Relaxed crystal structures

Ag2GeSeS2 (Cc), relaxed in r2SCAN:
{"group": "Cc", "cell": {"a": 6.809, "b": 12.61, "c": 6.684, "beta": 104.76}, "sites": [["Ag", "4a", 0, 0.3936, 0], ["Ag", "4a", -0.019, 0.7716, -0.0137], ["Ge", "4a", 0.0162, 0.0802, 0.0162], ["Se", "4a", 0.3666, 0.0832, 0.0908], ["S", "4a", 0.8684, 0.2219, 0.0977], ["S", "4a", 0.8854, 0.9361, 0.1571]]}
